Relaxed structures: Fm-3m Al(111) on C2/m NiPS3(001)

8 cells of Al(111) on 1 of NiPS3(001), with [10-1] along [100]; the film is strained by +3.1% and +3.1% in the plane and −2.2% along its normal. The learned potential PET-MAD placed the film on the substrate, for up to three pairs of terminations. DFT then relaxed up to 6 Å on each side of the interface, with the rest of the substrate held and the rest of the film rigid, and the same atoms of each slab alone.

The interface (48 Al, 16 Ni, 16 P and 48 S atoms), relaxed in r2SCAN+rVV10:
128
Lattice="5.8008 0 0 0 10.0412 0 0 0 50.4" pbc="T T F"
S 2.509 0.794 6.961
S 5.338 2.51 6.953
S 2.509 4.227 6.961
S 5.409 5.814 6.961
S 2.437 7.531 6.953
S 5.409 9.248 6.961
P 1.52 2.51 7.403
P 4.42 7.531 7.403
Ni 4.413 0.839 8.483
Ni 4.413 4.181 8.483
Ni 1.512 5.86 8.483
Ni 1.512 9.202 8.483
P 1.505 2.51 9.562
P 4.405 7.531 9.562
S 0.516 0.794 10.005
S 3.488 2.51 10.013
S 0.516 4.227 10.005
S 3.416 5.814 10.005
S 0.587 7.531 10.013
S 3.416 9.248 10.005
S 4.422 0.794 13.29
S 1.45 2.51 13.282
S 4.422 4.227 13.29
S 1.521 5.814 13.29
S 4.35 7.531 13.282
S 1.521 9.248 13.29
P 3.433 2.51 13.733
P 0.532 7.531 13.733
Ni 0.525 0.839 14.812
Ni 0.525 4.181 14.812
Ni 3.425 5.86 14.812
Ni 3.425 9.202 14.812
P 3.418 2.51 15.892
P 0.517 7.531 15.892
S 2.429 0.794 16.334
S 5.401 2.51 16.342
S 2.429 4.227 16.334
S 5.329 5.814 16.334
S 2.5 7.531 16.342
S 5.329 9.248 16.334
S 0.534 0.794 19.62
S 3.363 2.51 19.612
S 0.534 4.227 19.62
S 3.434 5.814 19.62
S 0.462 7.531 19.612
S 3.434 9.248 19.62
P 5.345 2.51 20.062
P 2.445 7.531 20.062
Ni 2.438 0.839 21.142
Ni 2.438 4.181 21.142
Ni 5.338 5.86 21.142
Ni 5.338 9.202 21.142
P 5.331 2.51 22.221
P 2.43 7.531 22.221
S 4.342 0.794 22.664
S 1.513 2.51 22.672
S 4.342 4.227 22.664
S 1.441 5.814 22.664
S 4.413 7.531 22.672
S 1.441 9.248 22.664
S 2.451 0.794 25.931
S 5.279 2.511 25.921
S 2.45 4.23 25.931
S 5.352 5.813 25.932
S 2.38 7.531 25.923
S 5.35 9.251 25.932
P 1.461 2.511 26.377
P 4.362 7.531 26.377
Ni 4.351 0.845 27.429
Ni 4.352 4.177 27.427
Ni 1.451 5.864 27.43
Ni 1.452 9.199 27.427
P 1.445 2.51 28.553
P 4.346 7.53 28.553
S 0.447 0.779 28.965
S 3.441 2.512 28.981
S 0.443 4.24 28.965
S 3.348 5.799 28.964
S 0.542 7.533 28.98
S 3.344 9.261 28.964
Al 1.252 2.445 32.245
Al 4.143 2.445 32.168
Al 5.607 4.949 32.197
Al 2.708 4.962 32.206
Al 1.242 7.465 32.168
Al 4.152 7.466 32.245
Al 2.707 9.97 32.197
Al 5.609 9.982 32.207
Al 1.254 0.774 34.504
Al 4.157 0.779 34.504
Al 2.712 3.285 34.503
Al 5.601 3.29 34.503
Al 1.256 5.8 34.504
Al 4.154 5.794 34.503
Al 2.7 8.311 34.503
Al 5.613 8.305 34.503
Al 2.706 1.604 36.766
Al 5.606 1.604 36.766
Al 1.256 4.114 36.766
Al 4.156 4.114 36.766
Al 2.706 6.625 36.766
Al 5.606 6.625 36.766
Al 1.256 9.135 36.766
Al 4.156 9.135 36.766
Al 1.256 2.441 39.011
Al 4.156 2.441 39.011
Al 2.706 4.951 39.011
Al 5.606 4.951 39.011
Al 1.256 7.462 39.011
Al 4.156 7.462 39.011
Al 2.706 9.972 39.011
Al 5.606 9.972 39.011
Al 1.257 0.767 41.25
Al 4.158 0.767 41.25
Al 2.708 3.277 41.25
Al 5.608 3.277 41.25
Al 1.257 5.787 41.25
Al 4.158 5.787 41.25
Al 2.708 8.298 41.25
Al 5.608 8.298 41.25
Al 2.706 1.607 43.526
Al 5.606 1.607 43.526
Al 1.256 4.118 43.526
Al 4.156 4.118 43.526
Al 2.706 6.628 43.526
Al 5.606 6.628 43.526
Al 1.256 9.138 43.526
Al 4.156 9.138 43.526

The slab of C2/m NiPS3(001) alone (16 Ni, 16 P and 48 S atoms), relaxed in r2SCAN+rVV10:
80
Lattice="5.8008 0 0 0 10.0412 0 0 0 35.84" pbc="T T F"
S 2.509 0.794 6.904
S 5.338 2.51 6.896
S 2.509 4.227 6.904
S 5.409 5.814 6.904
S 2.437 7.531 6.896
S 5.409 9.248 6.904
P 1.52 2.51 7.346
P 4.42 7.531 7.346
Ni 4.413 0.839 8.426
Ni 4.413 4.181 8.426
Ni 1.512 5.86 8.426
Ni 1.512 9.202 8.426
P 1.505 2.51 9.505
P 4.405 7.531 9.505
S 0.516 0.794 9.948
S 0.516 4.227 9.948
S 3.416 5.814 9.948
S 3.416 9.248 9.948
S 3.488 2.51 9.956
S 0.587 7.531 9.956
S 4.422 0.794 13.233
S 1.45 2.51 13.225
S 4.422 4.227 13.233
S 1.521 5.814 13.233
S 4.35 7.531 13.225
S 1.521 9.248 13.233
P 3.433 2.51 13.676
P 0.532 7.531 13.676
Ni 0.525 0.839 14.755
Ni 0.525 4.181 14.755
Ni 3.425 5.86 14.755
Ni 3.425 9.202 14.755
P 3.418 2.51 15.835
P 0.517 7.531 15.835
S 2.429 0.794 16.277
S 5.401 2.51 16.285
S 2.429 4.227 16.277
S 5.329 5.814 16.277
S 2.5 7.531 16.285
S 5.329 9.248 16.277
S 0.534 0.794 19.563
S 3.363 2.51 19.555
S 0.534 4.227 19.563
S 3.434 5.814 19.563
S 0.462 7.531 19.555
S 3.434 9.248 19.563
P 5.345 2.51 20.005
P 2.445 7.531 20.005
Ni 2.438 0.839 21.085
Ni 2.438 4.181 21.085
Ni 5.338 5.86 21.085
Ni 5.338 9.202 21.085
P 5.331 2.51 22.164
P 2.43 7.531 22.164
S 4.342 0.794 22.607
S 1.513 2.51 22.615
S 4.342 4.227 22.607
S 1.441 5.814 22.607
S 4.413 7.531 22.615
S 1.441 9.248 22.607
S 2.449 0.789 25.891
S 5.269 2.51 25.884
S 2.449 4.232 25.891
S 5.349 5.809 25.891
S 2.369 7.531 25.885
S 5.349 9.252 25.891
P 1.457 2.51 26.331
P 4.357 7.531 26.331
Ni 4.35 0.839 27.418
Ni 4.35 4.181 27.418
Ni 1.449 5.86 27.418
Ni 1.449 9.201 27.418
P 1.448 2.511 28.492
P 4.347 7.531 28.492
S 0.454 0.792 28.942
S 0.453 4.229 28.942
S 3.354 5.812 28.942
S 0.529 7.53 28.95
S 3.353 9.249 28.942
S 3.43 2.51 28.95

The strained slab of Fm-3m Al(111) alone (48 Al atoms), relaxed in r2SCAN+rVV10:
48
Lattice="5.8008 0 0 0 10.0412 0 0 0 25.6" pbc="T T F"
Al 1.256 2.453 7.117
Al 4.157 2.453 7.117
Al 2.706 4.963 7.117
Al 5.607 4.963 7.117
Al 1.256 7.473 7.117
Al 4.157 7.473 7.117
Al 2.706 9.983 7.117
Al 5.607 9.983 7.117
Al 1.256 0.784 9.414
Al 4.156 0.784 9.414
Al 2.706 3.294 9.414
Al 5.606 3.294 9.414
Al 1.256 5.804 9.414
Al 4.156 5.804 9.414
Al 2.706 8.315 9.414
Al 5.606 8.315 9.414
Al 2.706 1.613 11.677
Al 5.607 1.613 11.677
Al 1.256 4.123 11.677
Al 4.157 4.123 11.677
Al 2.706 6.634 11.677
Al 5.607 6.634 11.677
Al 1.256 9.144 11.677
Al 4.157 9.144 11.677
Al 1.256 2.45 13.922
Al 4.157 2.45 13.922
Al 2.706 4.96 13.922
Al 5.607 4.96 13.922
Al 1.256 7.47 13.922
Al 4.157 7.47 13.922
Al 2.706 9.981 13.922
Al 5.607 9.981 13.922
Al 1.258 0.776 16.161
Al 4.158 0.776 16.161
Al 2.708 3.286 16.161
Al 5.608 3.286 16.161
Al 1.258 5.796 16.161
Al 4.158 5.796 16.161
Al 2.708 8.307 16.161
Al 5.608 8.307 16.161
Al 2.706 1.616 18.437
Al 5.606 1.616 18.437
Al 1.256 4.127 18.437
Al 4.156 4.127 18.437
Al 2.706 6.637 18.437
Al 5.606 6.637 18.437
Al 1.256 9.147 18.437
Al 4.156 9.147 18.437
